Relaxed structures from a DFT study of an adlayer of dmap on Al-terminated θ-CuAl2(001)

They can include metastable forms and reference structures, such as a clean host or a free molecule. Learned potentials proposed many of the starting structures, and made any amorphous part.

A slab (Al64C10Cu24H24N2O2), relaxed in rev-vdW-DF2 with the first 48 atoms held:
126
Lattice="12.0884 0 0 0 12.0884 0 0 0 27.5" pbc="T T F"
Al 3.979 0.957 6
Al 10.023 0.957 6
Al 0.957 2.065 6
Al 7.001 2.065 6
Al 5.088 3.979 6
Al 11.132 3.979 6
Al 2.065 5.088 6
Al 8.11 5.088 6
Al 3.979 7.001 6
Al 10.023 7.001 6
Al 0.957 8.11 6
Al 7.001 8.11 6
Al 5.088 10.023 6
Al 11.132 10.023 6
Al 2.065 11.132 6
Al 8.11 11.132 6
Cu 0 0 7.218
Cu 6.044 0 7.218
Cu 3.022 3.022 7.218
Cu 9.066 3.022 7.218
Cu 0 6.044 7.218
Cu 6.044 6.044 7.218
Cu 3.022 9.066 7.218
Cu 9.066 9.066 7.218
Al 2.065 0.957 8.435
Al 8.11 0.957 8.435
Al 5.088 2.065 8.435
Al 11.132 2.065 8.435
Al 0.957 3.979 8.435
Al 7.001 3.979 8.435
Al 3.979 5.088 8.435
Al 10.023 5.088 8.435
Al 2.065 7.001 8.435
Al 8.11 7.001 8.435
Al 5.088 8.11 8.435
Al 11.132 8.11 8.435
Al 0.957 10.023 8.435
Al 7.001 10.023 8.435
Al 3.979 11.132 8.435
Al 10.023 11.132 8.435
Cu 0 0 9.653
Cu 6.044 0 9.653
Cu 3.022 3.022 9.653
Cu 9.066 3.022 9.653
Cu 0 6.044 9.653
Cu 6.044 6.044 9.653
Cu 3.022 9.066 9.653
Cu 9.066 9.066 9.653
Al 0.885 2.128 10.727
Al 6.94 8.179 10.735
Al 3.983 0.925 10.794
Al 10.001 0.945 10.81
Al 7.015 2.052 10.836
Al 5.109 3.96 10.81
Al 11.077 4.03 10.849
Al 2.084 5.112 10.802
Al 8.142 5.082 10.792
Al 3.959 6.988 10.805
Al 10.028 6.968 10.795
Al 0.972 8.096 10.835
Al 11.15 10.003 10.804
Al 2.098 11.129 10.797
Al 8.119 11.15 10.812
Al 5.038 10.077 10.851
Cu 3.059 3.001 12.108
Cu 6.069 6.013 12.111
Cu 9.097 9.041 12.104
Cu 0.019 12.056 12.101
Cu 9.101 3.064 12.183
Cu 12.066 6.014 12.173
Cu 3.054 9.1 12.177
Cu 6.003 12.056 12.182
Al 2.143 0.881 12.848
Al 8.198 6.91 12.851
Al 11.201 2.033 13.036
Al 0.978 3.88 12.99
Al 5.181 8.094 13.001
Al 7.034 9.955 13.043
Al 8.145 0.924 13.112
Al 5.155 2.103 13.066
Al 6.964 3.912 13.066
Al 3.958 5.112 13.105
Al 2.095 6.979 13.127
Al 11.198 8.144 13.063
Al 0.918 9.958 13.06
Al 10.01 11.141 13.114
Al 10.399 4.761 13.549
Al 4.299 10.782 13.551
O 9.107 6.043 14.235
O 2.998 12.062 14.236
H 1.203 1.598 15.47
H 7.398 7.737 15.475
C 2.903 0.268 15.641
C 8.807 6.108 15.64
H 5.659 0.236 15.837
H 10.485 2.45 15.8
H 0.496 3.574 15.79
N 10.714 4.55 15.758
H 0.584 5.353 15.817
H 9.063 8.255 15.837
H 5.599 8.693 15.821
N 4.537 10.512 15.762
H 6.624 10.838 15.784
H 0.769 11.997 15.821
H 3.619 1.083 15.87
H 8.957 3.347 15.877
H 8.026 5.352 15.86
H 3.826 8.52 15.863
C 1.502 0.702 16.036
C 8.305 7.482 16.044
C 9.998 3.339 16.227
C 0.035 4.481 16.198
H 10.814 6.601 16.166
C 4.674 9.117 16.227
H 2.493 10.33 16.172
C 5.716 11.292 16.207
C 10.109 5.77 16.338
C 3.294 11.07 16.341
H 1.471 0.945 17.111
H 8.055 7.495 17.117
H 10.024 3.285 17.331
H 0.087 4.46 17.304
H 4.705 9.087 17.333
H 5.779 11.291 17.312
H 9.963 5.649 17.429
H 3.411 11.223 17.431

A slab (Al64C15Cu24H36N3O3), relaxed in rev-vdW-DF2 with the first 48 atoms held:
145
Lattice="12.0884 0 0 0 12.0884 0 0 0 27.5" pbc="T T F"
Al 3.979 0.957 6
Al 10.023 0.957 6
Al 0.957 2.065 6
Al 7.001 2.065 6
Al 5.088 3.979 6
Al 11.132 3.979 6
Al 2.065 5.088 6
Al 8.11 5.088 6
Al 3.979 7.001 6
Al 10.023 7.001 6
Al 0.957 8.11 6
Al 7.001 8.11 6
Al 5.088 10.023 6
Al 11.132 10.023 6
Al 2.065 11.132 6
Al 8.11 11.132 6
Cu 0 0 7.218
Cu 6.044 0 7.218
Cu 3.022 3.022 7.218
Cu 9.066 3.022 7.218
Cu 0 6.044 7.218
Cu 6.044 6.044 7.218
Cu 3.022 9.066 7.218
Cu 9.066 9.066 7.218
Al 2.065 0.957 8.435
Al 8.11 0.957 8.435
Al 5.088 2.065 8.435
Al 11.132 2.065 8.435
Al 0.957 3.979 8.435
Al 7.001 3.979 8.435
Al 3.979 5.088 8.435
Al 10.023 5.088 8.435
Al 2.065 7.001 8.435
Al 8.11 7.001 8.435
Al 5.088 8.11 8.435
Al 11.132 8.11 8.435
Al 0.957 10.023 8.435
Al 7.001 10.023 8.435
Al 3.979 11.132 8.435
Al 10.023 11.132 8.435
Cu 0 0 9.653
Cu 6.044 0 9.653
Cu 3.022 3.022 9.653
Cu 9.066 3.022 9.653
Cu 0 6.044 9.653
Cu 6.044 6.044 9.653
Cu 3.022 9.066 9.653
Cu 9.066 9.066 9.653
Al 2.142 5.131 10.733
Al 2.098 11.174 10.724
Al 8.144 11.19 10.745
Al 3.982 0.961 10.804
Al 10.048 0.998 10.83
Al 0.919 2.063 10.79
Al 6.991 2.07 10.806
Al 11.146 3.948 10.782
Al 5.116 3.951 10.784
Al 8.126 5.097 10.797
Al 4.036 7.037 10.839
Al 10.053 7.024 10.821
Al 0.949 8.103 10.828
Al 6.976 8.122 10.796
Al 5.087 9.977 10.792
Al 11.147 9.988 10.805
Cu 2.994 2.975 12.09
Cu 6.039 6.055 12.137
Cu 5.989 12.044 12.111
Cu 12.016 0.035 12.173
Cu 9.091 2.981 12.151
Cu 12.069 6.069 12.185
Cu 3.055 8.983 12.206
Cu 9.087 9.033 12.173
Al 0.878 3.897 12.854
Al 6.914 9.935 12.891
Al 0.904 9.991 12.861
Al 2.058 0.891 13.042
Al 9.941 5.088 12.982
Al 2.179 6.768 12.98
Al 8.126 6.912 13.006
Al 3.839 11.176 12.979
Al 9.85 11.191 12.968
Al 7.984 0.947 13.097
Al 5.084 2.061 13.126
Al 6.968 3.931 13.083
Al 4.047 4.918 13.102
Al 10.755 1.749 13.527
Al 4.825 7.678 13.526
Al 10.828 7.808 13.475
O 0.033 2.965 14.248
O 0.011 9.106 14.257
O 5.985 9.075 14.296
H 4.824 10.576 15.136
H 1.705 8.362 15.154
H 2.141 4.178 15.479
C 0.716 8.763 15.462
C 5.48 9.74 15.469
H 9.629 3.607 15.632
H 2.296 2.424 15.725
C 0.245 3.147 15.655
H 6.926 7.452 15.741
N 10.623 7.582 15.707
H 10.252 9.664 15.721
H 7.23 10.981 15.663
N 10.398 1.629 15.766
H 8.412 2.337 15.779
H 6.251 5.807 15.818
N 4.813 7.347 15.777
H 8.819 8.636 15.796
H 1.475 10.771 15.764
H 8.97 0.09 15.87
H 10.551 5.495 15.89
H 8.968 6.286 15.878
H 0.385 6.658 15.859
C 1.713 3.314 16.012
H 11.791 4.059 15.969
H 2.796 6.748 15.992
H 10.664 11.649 15.964
H 0.289 1.06 16.128
C 9.402 2.658 16.134
H 3.985 5.434 16.054
C 12.032 7.627 16.15
H 3.539 8.967 16.054
C 6.137 6.837 16.189
C 4.597 8.735 16.239
C 9.847 8.749 16.163
C 9.954 0.33 16.29
C 11.729 1.931 16.33
C 9.997 6.369 16.25
C 0.956 9.985 16.339
C 6.594 10.348 16.303
C 3.789 6.469 16.366
H 0.021 10.397 16.744
H 7.215 9.583 16.792
H 1.818 3.483 17.097
H 6.158 10.989 17.086
H 9.38 2.8 17.233
H 1.596 9.707 17.194
H 6.229 6.851 17.293
H -0.001 7.722 17.253
H 4.782 8.807 17.33
H 9.851 8.82 17.269
H 9.905 0.354 17.398
H 11.664 2.079 17.427
H 10.01 6.389 17.359
H 3.815 6.534 17.473

A slab (Al64C15Cu24H36N3O3), relaxed in rev-vdW-DF2 with the first 48 atoms held:
145
Lattice="12.0884 0 0 0 12.0884 0 0 0 27.5" pbc="T T F"
Al 3.979 0.957 6
Al 10.023 0.957 6
Al 0.957 2.065 6
Al 7.001 2.065 6
Al 5.088 3.979 6
Al 11.132 3.979 6
Al 2.065 5.088 6
Al 8.11 5.088 6
Al 3.979 7.001 6
Al 10.023 7.001 6
Al 0.957 8.11 6
Al 7.001 8.11 6
Al 5.088 10.023 6
Al 11.132 10.023 6
Al 2.065 11.132 6
Al 8.11 11.132 6
Cu 0 0 7.218
Cu 6.044 0 7.218
Cu 3.022 3.022 7.218
Cu 9.066 3.022 7.218
Cu 0 6.044 7.218
Cu 6.044 6.044 7.218
Cu 3.022 9.066 7.218
Cu 9.066 9.066 7.218
Al 2.065 0.957 8.435
Al 8.11 0.957 8.435
Al 5.088 2.065 8.435
Al 11.132 2.065 8.435
Al 0.957 3.979 8.435
Al 7.001 3.979 8.435
Al 3.979 5.088 8.435
Al 10.023 5.088 8.435
Al 2.065 7.001 8.435
Al 8.11 7.001 8.435
Al 5.088 8.11 8.435
Al 11.132 8.11 8.435
Al 0.957 10.023 8.435
Al 7.001 10.023 8.435
Al 3.979 11.132 8.435
Al 10.023 11.132 8.435
Cu 0 0 9.653
Cu 6.044 0 9.653
Cu 3.022 3.022 9.653
Cu 9.066 3.022 9.653
Cu 0 6.044 9.653
Cu 6.044 6.044 9.653
Cu 3.022 9.066 9.653
Cu 9.066 9.066 9.653
Al 6.939 2.117 10.686
Al 9.994 0.964 10.839
Al 0.958 2.097 10.783
Al 5.069 3.995 10.814
Al 11.161 3.993 10.789
Al 2.09 5.074 10.765
Al 8.094 5.083 10.84
Al 3.988 6.984 10.778
Al 9.968 6.957 10.752
Al 0.986 8.105 10.826
Al 6.995 8.113 10.804
Al 5.103 9.984 10.792
Al 11.196 9.983 10.75
Al 2.05 11.116 10.81
Al 3.998 0.952 10.86
Al 8.086 11.142 10.866
Cu 3.123 3.005 12.143
Cu 9.11 3.061 12.107
Cu 6.02 5.991 12.149
Cu 0.041 6.052 12.112
Cu 12.075 0.009 12.163
Cu 2.958 9.027 12.186
Cu 9.071 9.108 12.158
Cu 6.027 12.048 12.162
Al 2.328 6.724 12.947
Al 11.213 8.167 12.888
Al 9.971 11.232 12.932
Al 2.111 0.962 12.995
Al 7.907 1.179 13.041
Al 11.319 2.288 12.997
Al 6.873 3.777 12.974
Al 5.175 8.157 13.023
Al 3.925 11.124 12.999
Al 10.006 5.174 13.083
Al 8.115 6.995 13.089
Al 1.158 4.091 13.221
Al 7.01 10.012 13.285
Al 4.994 1.876 13.484
Al 4.186 4.845 13.452
Al 1.222 10.415 13.504
O 9.008 0.182 14.211
O 0.064 9.033 14.252
O 4.636 1.593 15.222
H 11.726 6.556 15.404
H 1.534 8.143 15.404
C 0.502 8.536 15.533
H 9.342 9.534 15.482
C 8.976 0.145 15.646
H 6.062 6.243 15.584
N 7.363 10.278 15.63
H 6.827 0.211 15.739
H 12.025 0.262 15.735
H 6.562 4.545 15.664
N 4.459 4.881 15.716
H 3.802 6.895 15.669
H 1.629 0.811 15.751
H 8.101 8.314 15.79
N 1.381 10.805 15.79
H 3.389 11.419 15.774
H 10.134 1.966 15.86
H 8.376 2.216 15.904
H 5.8 8.88 15.873
H 3.151 9.649 15.913
H 2.52 5.698 15.988
C 8.417 9.338 16.042
H 5.318 10.594 15.956
H 9.807 11.582 15.971
H 3.034 3.38 16.109
C 5.843 5.275 16.059
C 11.71 7.428 16.076
C 7.647 11.654 16.102
C 0.929 0.07 16.165
C 9.187 1.54 16.222
C 3.566 5.961 16.201
H 10.666 7.758 16.188
C 6.089 9.873 16.247
C 2.775 10.631 16.235
C 4.929 2.382 16.341
H 5.999 2.688 16.332
C 0.52 9.773 16.413
C 4.05 3.642 16.452
H 11.58 10.164 16.469
H 12.083 7.108 17.063
H 8.605 9.408 17.134
H 5.959 5.358 17.158
H 7.627 11.663 17.213
H 0.894 0.179 17.267
H 9.209 1.505 17.323
H 3.706 6.101 17.291
H 2.841 10.712 17.339
H 0.862 9.548 17.441
H 6.181 9.853 17.352
H 5.232 0.593 17.529
H 3.988 3.925 17.523
C 4.693 1.547 17.607
H 3.62 1.323 17.72
H 5.038 2.073 18.51

A slab (Al64C15Cu24H36N3O3), relaxed in rev-vdW-DF2 with the first 48 atoms held:
145
Lattice="12.0884 0 0 0 12.0884 0 0 0 27.5" pbc="T T F"
Al 3.979 0.957 6
Al 10.023 0.957 6
Al 0.957 2.065 6
Al 7.001 2.065 6
Al 5.088 3.979 6
Al 11.132 3.979 6
Al 2.065 5.088 6
Al 8.11 5.088 6
Al 3.979 7.001 6
Al 10.023 7.001 6
Al 0.957 8.11 6
Al 7.001 8.11 6
Al 5.088 10.023 6
Al 11.132 10.023 6
Al 2.065 11.132 6
Al 8.11 11.132 6
Cu 0 0 7.218
Cu 6.044 0 7.218
Cu 3.022 3.022 7.218
Cu 9.066 3.022 7.218
Cu 0 6.044 7.218
Cu 6.044 6.044 7.218
Cu 3.022 9.066 7.218
Cu 9.066 9.066 7.218
Al 2.065 0.957 8.435
Al 8.11 0.957 8.435
Al 5.088 2.065 8.435
Al 11.132 2.065 8.435
Al 0.957 3.979 8.435
Al 7.001 3.979 8.435
Al 3.979 5.088 8.435
Al 10.023 5.088 8.435
Al 2.065 7.001 8.435
Al 8.11 7.001 8.435
Al 5.088 8.11 8.435
Al 11.132 8.11 8.435
Al 0.957 10.023 8.435
Al 7.001 10.023 8.435
Al 3.979 11.132 8.435
Al 10.023 11.132 8.435
Cu 0 0 9.653
Cu 6.044 0 9.653
Cu 3.022 3.022 9.653
Cu 9.066 3.022 9.653
Cu 0 6.044 9.653
Cu 6.044 6.044 9.653
Cu 3.022 9.066 9.653
Cu 9.066 9.066 9.653
Al 6.965 2.115 10.729
Al 3.951 6.951 10.705
Al 3.96 0.942 10.806
Al 9.992 0.952 10.795
Al 0.944 2.099 10.783
Al 5.098 4.02 10.841
Al 11.158 3.986 10.795
Al 2.079 5.079 10.765
Al 8.084 5.062 10.841
Al 9.989 6.955 10.758
Al 0.975 8.128 10.822
Al 6.997 8.134 10.821
Al 5.098 10.003 10.815
Al 11.163 10.009 10.806
Al 2.027 11.105 10.821
Al 8.079 11.103 10.827
Cu 0.004 0.015 12.134
Cu 3.105 3.079 12.124
Cu 9.072 3.069 12.112
Cu 0.076 6.08 12.121
Cu 6.073 6.025 12.176
Cu 2.956 9.092 12.187
Cu 9.058 9.106 12.191
Cu 6.04 12.021 12.159
Al 5.305 2.184 12.937
Al 5.097 8.136 12.891
Al 11.252 8.204 12.912
Al 8.071 1.041 13.015
Al 2.08 1.076 13.041
Al 11.199 2.176 13.034
Al 2.382 6.736 12.957
Al 8.256 6.924 13.013
Al 3.888 11.252 13.006
Al 9.958 11.307 12.983
Al 1.027 4 13.132
Al 10.116 5.102 13.091
Al 7.165 4.074 13.402
Al 4.231 4.873 13.522
Al 7.285 10.327 13.503
Al 1.222 10.494 13.534
O 5.967 9.084 14.249
O 0.099 9.098 14.285
O 4.623 4.842 15.25
H 12.013 6.548 15.344
H 1.708 8.264 15.291
H 8.587 2.322 15.47
C 0.663 8.577 15.511
H 0.857 0.949 15.638
H 6.081 2.378 15.608
H 9.465 3.855 15.626
H 6.941 7.886 15.62
C 6.119 8.626 15.606
H 9.778 10.182 15.564
H 11.496 12.012 15.643
H 3.634 2.368 15.717
N 7.358 4.029 15.71
H 4.641 7.021 15.653
H 8.847 8.683 15.65
H 3.021 0.007 15.838
H 8.774 0.198 15.847
N 7.707 10.479 15.761
N 1.243 10.965 15.831
H 8.331 5.875 15.938
H 7.005 0.362 16.021
C 8.601 3.285 15.998
H 3.994 8.641 16.017
C 0.4 0.061 16.099
H 6.548 5.918 16.118
C 11.985 7.387 16.055
C 8.924 9.699 16.061
H 10.932 7.648 16.249
C 4.859 7.979 16.151
H 3.24 10.365 16.164
C 6.208 3.261 16.259
C 7.454 5.353 16.349
C 7.876 11.84 16.295
C 4.873 4.03 16.352
C 6.526 9.855 16.391
H 5.702 10.588 16.356
C 2.594 11.228 16.359
C 0.656 9.756 16.473
C 3.743 3.026 16.596
H 2.793 3.562 16.736
H 11.7 9.974 16.741
H 0.355 7.05 16.999
H 8.707 3.117 17.088
H 0.297 0.228 17.189
H 4.935 4.691 17.246
H 4.982 7.776 17.229
H 9.093 9.657 17.156
H 6.471 2.91 17.28
H 7.565 5.249 17.447
H 1.198 9.509 17.403
H 2.554 11.422 17.449
H 7.98 11.812 17.398
H 3.935 2.406 17.488
H 6.735 9.607 17.45

A slab (Al64C15Cu24H36N3O3), relaxed in rev-vdW-DF2 with the first 48 atoms held:
145
Lattice="12.0884 0 0 0 12.0884 0 0 0 27.5" pbc="T T F"
Al 3.979 0.957 6
Al 10.023 0.957 6
Al 0.957 2.065 6
Al 7.001 2.065 6
Al 5.088 3.979 6
Al 11.132 3.979 6
Al 2.065 5.088 6
Al 8.11 5.088 6
Al 3.979 7.001 6
Al 10.023 7.001 6
Al 0.957 8.11 6
Al 7.001 8.11 6
Al 5.088 10.023 6
Al 11.132 10.023 6
Al 2.065 11.132 6
Al 8.11 11.132 6
Cu 0 0 7.218
Cu 6.044 0 7.218
Cu 3.022 3.022 7.218
Cu 9.066 3.022 7.218
Cu 0 6.044 7.218
Cu 6.044 6.044 7.218
Cu 3.022 9.066 7.218
Cu 9.066 9.066 7.218
Al 2.065 0.957 8.435
Al 8.11 0.957 8.435
Al 5.088 2.065 8.435
Al 11.132 2.065 8.435
Al 0.957 3.979 8.435
Al 7.001 3.979 8.435
Al 3.979 5.088 8.435
Al 10.023 5.088 8.435
Al 2.065 7.001 8.435
Al 8.11 7.001 8.435
Al 5.088 8.11 8.435
Al 11.132 8.11 8.435
Al 0.957 10.023 8.435
Al 7.001 10.023 8.435
Al 3.979 11.132 8.435
Al 10.023 11.132 8.435
Cu 0 0 9.653
Cu 6.044 0 9.653
Cu 3.022 3.022 9.653
Cu 9.066 3.022 9.653
Cu 0 6.044 9.653
Cu 6.044 6.044 9.653
Cu 3.022 9.066 9.653
Cu 9.066 9.066 9.653
Al 6.977 2.099 10.725
Al 3.934 6.946 10.715
Al 3.968 0.951 10.811
Al 9.991 0.958 10.801
Al 0.942 2.105 10.781
Al 11.148 3.986 10.793
Al 2.069 5.071 10.793
Al 9.985 6.951 10.768
Al 0.962 8.134 10.806
Al 6.998 8.148 10.811
Al 5.092 10.006 10.801
Al 11.16 10.015 10.812
Al 2.028 11.119 10.817
Al 8.087 11.1 10.822
Al 5.12 4.011 10.867
Al 8.069 5.049 10.869
Cu 12.085 0.036 12.139
Cu 3.129 3.075 12.132
Cu 9.017 3.075 12.141
Cu 0.061 6.068 12.123
Cu 6.074 6.076 12.112
Cu 6.047 11.989 12.148
Cu 2.933 9.111 12.18
Cu 9.066 9.092 12.19
Al 5.367 2.147 12.95
Al 5.076 8.162 12.867
Al 11.26 8.199 12.911
Al 8.058 1.023 13.03
Al 2.086 1.079 13.039
Al 11.182 2.206 13.032
Al 2.297 6.811 12.98
Al 8.244 6.914 13.018
Al 3.885 11.257 12.997
Al 9.958 11.302 12.989
Al 10.1 5.09 13.096
Al 1.05 4.005 13.16
Al 4.153 5.03 13.351
Al 7.291 10.299 13.491
Al 1.207 10.5 13.522
Al 6.984 4.229 13.653
O 5.949 9.08 14.245
O 0.086 9.106 14.294
O 5.291 4.756 14.824
H 1.698 8.281 15.304
H 11.996 6.566 15.362
H 8.655 2.241 15.455
H 4.641 7.001 15.515
H 6.971 7.821 15.519
C 0.652 8.594 15.521
H 9.799 10.142 15.537
H 0.932 0.967 15.647
H 3.886 2.517 15.594
H 9.681 3.674 15.644
C 6.147 8.56 15.569
H 8.885 8.633 15.633
H 11.542 12.071 15.676
N 7.61 4.032 15.842
N 7.728 10.411 15.774
N 1.26 10.973 15.833
H 3.068 12.054 15.825
H 8.77 0.141 15.874
H 6.312 2.402 15.912
C 8.786 3.166 16.033
H 8.743 5.791 16.038
C 8.959 9.648 16.048
C 0.456 0.092 16.116
H 7 0.281 16.053
H 2.989 3.964 16.113
C 5.147 4.204 16.131
C 11.977 7.406 16.075
C 4.908 7.88 16.121
H 4.049 8.564 16.125
H 3.247 10.312 16.106
C 3.89 3.361 16.304
H 10.928 7.668 16.282
C 2.627 11.188 16.337
C 7.88 11.768 16.322
C 6.409 3.38 16.411
H 7 5.982 16.368
C 6.566 9.754 16.401
H 5.735 10.479 16.416
C 7.864 5.323 16.504
C 0.648 9.779 16.475
H 11.692 10.015 16.725
H 5.097 5.046 16.853
H 0.358 7.068 17.014
H 8.928 2.933 17.107
H 9.148 9.602 17.14
H 0.377 0.261 17.208
H 5.093 7.546 17.156
H 3.832 2.967 17.333
H 1.172 9.532 17.416
H 6.799 9.462 17.445
H 2.616 11.357 17.432
H 7.987 11.731 17.425
H 6.538 3.22 17.501
H 8.045 5.173 17.587

A slab (Al64C20Cu24H48N4O4), relaxed in rev-vdW-DF2 with the first 48 atoms held:
164
Lattice="12.0884 0 0 0 12.0884 0 0 0 27.5" pbc="T T F"
Al 3.979 0.957 6
Al 10.023 0.957 6
Al 0.957 2.065 6
Al 7.001 2.065 6
Al 5.088 3.979 6
Al 11.132 3.979 6
Al 2.065 5.088 6
Al 8.11 5.088 6
Al 3.979 7.001 6
Al 10.023 7.001 6
Al 0.957 8.11 6
Al 7.001 8.11 6
Al 5.088 10.023 6
Al 11.132 10.023 6
Al 2.065 11.132 6
Al 8.11 11.132 6
Cu 0 0 7.218
Cu 6.044 0 7.218
Cu 3.022 3.022 7.218
Cu 9.066 3.022 7.218
Cu 0 6.044 7.218
Cu 6.044 6.044 7.218
Cu 3.022 9.066 7.218
Cu 9.066 9.066 7.218
Al 2.065 0.957 8.435
Al 8.11 0.957 8.435
Al 5.088 2.065 8.435
Al 11.132 2.065 8.435
Al 0.957 3.979 8.435
Al 7.001 3.979 8.435
Al 3.979 5.088 8.435
Al 10.023 5.088 8.435
Al 2.065 7.001 8.435
Al 8.11 7.001 8.435
Al 5.088 8.11 8.435
Al 11.132 8.11 8.435
Al 0.957 10.023 8.435
Al 7.001 10.023 8.435
Al 3.979 11.132 8.435
Al 10.023 11.132 8.435
Cu 0 0 9.653
Cu 6.044 0 9.653
Cu 3.022 3.022 9.653
Cu 9.066 3.022 9.653
Cu 0 6.044 9.653
Cu 6.044 6.044 9.653
Cu 3.022 9.066 9.653
Cu 9.066 9.066 9.653
Al 2.145 5.123 10.732
Al 2.123 11.198 10.681
Al 10.027 1.003 10.825
Al 0.914 2.061 10.778
Al 6.988 2.06 10.783
Al 5.118 3.937 10.755
Al 11.136 3.951 10.777
Al 8.11 5.082 10.823
Al 4.039 7.025 10.832
Al 10.045 7.021 10.817
Al 0.944 8.109 10.833
Al 6.973 8.123 10.79
Al 5.079 9.985 10.796
Al 11.136 9.998 10.827
Al 8.123 11.197 10.753
Al 4.016 0.992 10.877
Cu 3.006 2.946 12.111
Cu 9.07 2.996 12.144
Cu 6.05 6.038 12.133
Cu 11.963 0.042 12.167
Cu 12.074 6.068 12.18
Cu 3.058 8.946 12.194
Cu 9.083 9.052 12.173
Cu 5.945 12.064 12.159
Al 0.874 3.882 12.835
Al 6.898 9.934 12.893
Al 0.938 10.032 12.852
Al 2.008 0.853 13.02
Al 6.837 3.795 13.014
Al 9.945 5.102 12.982
Al 2.191 6.739 12.974
Al 8.131 6.924 13.002
Al 3.788 11.13 12.978
Al 9.774 11.242 12.976
Al 4.069 4.885 13.096
Al 7.884 1.035 13.17
Al 10.71 1.762 13.535
Al 4.91 1.954 13.511
Al 4.829 7.647 13.53
Al 10.852 7.837 13.459
O 0.013 2.963 14.218
O 0.038 9.13 14.229
O 6 9.04 14.294
O 4.38 1.861 15.203
H 1.718 8.399 15.159
H 4.934 10.575 15.183
C 0.728 8.807 15.449
H 9.562 3.67 15.49
H 1.973 4.398 15.468
C 5.528 9.688 15.492
C 0.166 3.236 15.619
H 10.29 9.736 15.647
H 2.273 2.67 15.735
H 6.907 7.371 15.729
N 10.627 7.647 15.691
H 8.844 8.729 15.72
H 1.467 10.826 15.717
N 10.348 1.708 15.766
H 8.36 2.415 15.795
H 6.191 5.745 15.819
N 4.79 7.317 15.758
H 7.372 10.779 15.767
H 8.908 0.184 15.914
H 11.652 4.131 15.859
H 8.952 6.38 15.871
H 0.379 6.707 15.877
C 1.607 3.506 16.001
H 3.923 5.419 16.014
H 10.522 5.567 15.957
H 2.761 6.76 15.973
H 3.542 8.966 15.983
C 9.363 2.766 16.082
C 12.032 7.685 16.147
C 9.864 8.838 16.104
H 10.597 11.738 16.082
H 5.902 0.9 16.223
H 0.248 1.165 16.162
C 6.103 6.78 16.18
C 4.585 8.709 16.217
C 9.884 0.439 16.346
C 11.676 2.032 16.332
C 3.749 6.453 16.339
C 9.973 6.463 16.265
C 0.958 10.045 16.307
C 4.949 1.447 16.413
C 6.671 10.176 16.366
H 3.674 11.793 16.478
H 6.05 3.293 16.716
H 0.02 10.456 16.705
H 7.214 9.345 16.837
H 1.676 3.698 17.086
C 3.978 0.521 17.15
C 5.25 2.714 17.239
H 9.383 3.002 17.163
H 4.334 3.328 17.199
H 12.078 7.798 17.249
H 9.849 8.935 17.208
H 1.603 9.79 17.165
H 6.266 10.812 17.167
H 6.191 6.798 17.285
H 4.722 8.776 17.315
H 9.807 0.521 17.448
H 3.071 1.08 17.433
H 11.598 2.215 17.423
H 3.78 6.505 17.446
H 9.958 6.528 17.372
H 4.414 0.106 18.072
H 6.838 0.85 18.278
H 7.7 2.401 18.509
N 5.566 2.489 18.648
C 6.827 1.794 18.842
H 6.338 4.453 19.034
H 4.576 4.226 19.285
C 5.556 3.737 19.389
H 6.963 1.56 19.909
H 5.737 3.543 20.457
